Relaxed structures: Sc2S2Se

In Sc2S2Se, every Sc atom was replaced by Y, La or Bi. Each began in the structure of Sc2S2Se, and the atoms and the lattice relaxed within its symmetry.

Sc2S2Se (Immm), relaxed in optB88-vdW (SIESTA):
{"group": "Immm", "cell": {"a": 3.764, "b": 5.13, "c": 11.811}, "sites": [["S", "4j", 0, 0.5, 0.187], ["Sc", "4i", 0, 0, 0.1643], ["Se", "2b", 0, 0.5, 0.5]]}

Y2S2Se (Immm), relaxed in optB88-vdW (SIESTA):
{"group": "Immm", "cell": {"a": 4.027, "b": 5.394, "c": 12.667}, "sites": [["S", "4j", 0, 0.5, 0.193], ["Se", "2b", 0, 0.5, 0.5], ["Y", "4i", 0, 0, 0.1613]]}

La2S2Se (Immm), relaxed in PBEsol (our DFT code):
{"group": "Immm", "cell": {"a": 4.29, "b": 5.484, "c": 13.694}, "sites": [["La", "4i", 0, 0, 0.156], ["S", "4j", 0, 0.5, 0.2089], ["Se", "2b", 0, 0.5, 0.5]]}

La2S2Se (Immm), relaxed in optB88-vdW (SIESTA):
{"group": "Immm", "cell": {"a": 4.34, "b": 5.607, "c": 13.804}, "sites": [["La", "4i", 0, 0, 0.1567], ["S", "4j", 0, 0.5, 0.205], ["Se", "2b", 0, 0.5, 0.5]]}

Bi2S2Se (Immm), relaxed in optB88-vdW (SIESTA):
{"group": "Immm", "cell": {"a": 4.162, "b": 5.678, "c": 13.347}, "sites": [["Bi", "4i", 0, 0, 0.1594], ["S", "4j", 0, 0.5, 0.1945], ["Se", "2b", 0, 0.5, 0.5]]}

Y2S2Se (Immm), held on the lattice of Sc2S2Se, relaxed in r2SCAN (our DFT code):
{"group": "Immm", "cell": {"a": 3.763, "b": 5.112, "c": 11.856}, "sites": [["S", "4j", 0, 0.5, 0.1763], ["Se", "2b", 0, 0.5, 0.5], ["Y", "4i", 0, 0, 0.1646]]}

Y2S2Se (Immm), held on the lattice of Sc2S2Se, relaxed in PBEsol (our DFT code):
{"group": "Immm", "cell": {"a": 3.714, "b": 5.067, "c": 11.672}, "sites": [["S", "4j", 0, 0.5, 0.1723], ["Se", "2b", 0, 0.5, 0.5], ["Y", "4i", 0, 0, 0.1665]]}

Y2S2Se (Immm), held on the lattice of Sc2S2Se, relaxed in optB88-vdW (SIESTA):
{"group": "Immm", "cell": {"a": 3.764, "b": 5.13, "c": 11.811}, "sites": [["S", "4j", 0, 0.5, 0.173], ["Se", "2b", 0, 0.5, 0.5], ["Y", "4i", 0, 0, 0.1662]]}
